Relaxed structures from a DFT study of the aqueous equilibrium [MoCl5(H2O)]⁻ + Cl⁻ ⇌ [MoCl6]²⁻ + H2O

They can include metastable forms and fragments. Learned potentials proposed many of the starting structures.

A dissolved species (6 Cl and 1 Mo atoms, charge -2, triplet), relaxed in B3LYP-D4 in a continuum of water:
7
pbc="F F F"
Mo 0 0 0
Cl 1.03 -2.107 -0.596
Cl -1.301 -1.124 1.7
Cl 1.301 1.124 -1.7
Cl 1.758 0.394 1.614
Cl -1.758 -0.394 -1.614
Cl -1.03 2.107 0.596

A dissolved species (6 Cl and 1 Mo atoms, charge -2, singlet), relaxed in B3LYP-D4 in a continuum of water:
7
pbc="F F F"
Mo 0 0 0
Cl 1.381 1.28 1.482
Cl -1.381 -1.28 -1.482
Cl -0.831 -1.299 1.895
Cl 1.813 -1.543 -0.26
Cl -1.814 1.543 0.26
Cl 0.831 1.3 -1.895

A dissolved species with 12 outer waters (6 Cl, 24 H, 1 Mo and 12 O atoms, charge -2, triplet), relaxed in B3LYP-D4 in a continuum of water:
43
pbc="F F F"
Mo -1.509 -1.919 -0.06
Cl 0.165 -3.277 -1.292
Cl -2.579 -3.898 0.802
Cl -0.418 0.021 -0.804
Cl -0.075 -2.017 1.903
Cl -2.939 -1.973 -1.943
Cl -3.093 -0.497 1.163
O 0.182 -5.753 0.902
H 0.497 -5.135 0.219
H -0.704 -5.404 1.103
O -1.144 2.11 2.002
H -1.543 1.32 1.595
H -0.222 2.175 1.632
O 2.287 0.217 -3.322
H 1.872 1.03 -2.997
H 1.537 -0.346 -3.632
O 2.448 -0.095 1.195
H 1.651 -0.609 1.426
H 2.727 -0.496 0.333
O 0.32 -1.566 -4.084
H 0.183 -2.09 -3.271
H -0.541 -1.154 -4.255
O 2.952 -1.394 -1.166
H 2.759 -0.784 -1.919
H 2.173 -1.981 -1.136
O 1.363 2.454 1.029
H 1.778 1.561 0.982
H 1.163 2.72 0.104
O 2.527 0.819 3.951
H 2.7 0.545 3.031
H 1.552 0.725 4.043
O -0.274 0.493 4.126
H -0.368 -0.35 3.649
H -0.617 1.153 3.481
O -2.026 3.635 -0.267
H -1.782 3.233 0.594
H -2.647 2.978 -0.659
O -3.756 1.647 -1.21
H -3.591 0.951 -0.542
H -3.424 1.268 -2.038
O 0.459 3.429 -1.433
H -0.472 3.497 -1.1
H 0.428 2.759 -2.132

A dissolved species with 12 outer waters (6 Cl, 24 H, 1 Mo and 12 O atoms, charge -2, triplet), relaxed in B3LYP-D4 in a continuum of water:
43
pbc="F F F"
Mo -0.959 0.899 0.312
Cl 1.102 -0.33 0.181
Cl -1.439 -0.188 2.388
Cl -0.459 1.94 -1.771
Cl 0.188 2.684 1.536
Cl -2.108 -0.913 -0.907
Cl -3.032 2.077 0.458
O 0.654 5.088 -1.769
H 0.265 5.386 -0.91
H 0.603 4.118 -1.712
O 0.286 -1.931 -2.841
H -0.447 -1.544 -2.319
H 1.024 -1.318 -2.702
O 1.776 -1.671 4.694
H 1.961 -0.849 4.19
H 1.279 -2.222 4.056
O 0.326 -2.953 2.551
H 1.108 -3.11 1.963
H 0.017 -2.052 2.345
O 0.789 -6.538 -2.605
H 0.764 -5.689 -2.1
H 1.544 -7.02 -2.236
O 0.696 -4.16 -1.218
H 0.61 -3.392 -1.83
H -0.108 -4.105 -0.644
O -3.027 5.158 -0.796
H -3.059 4.208 -0.587
H -2.631 5.21 -1.7
O -1.689 5.476 -3.196
H -0.798 5.346 -2.787
H -1.785 4.742 -3.822
O -0.684 5.681 0.591
H -1.566 5.559 0.164
H -0.495 4.811 0.992
O 2.396 -3.608 0.877
H 2.961 -2.852 0.658
H 1.873 -3.785 0.056
O 2.315 0.598 3.087
H 1.699 1.346 3.168
H 2.112 0.25 2.198
O -1.443 -3.808 0.504
H -1.717 -2.927 0.184
H -0.902 -3.612 1.301
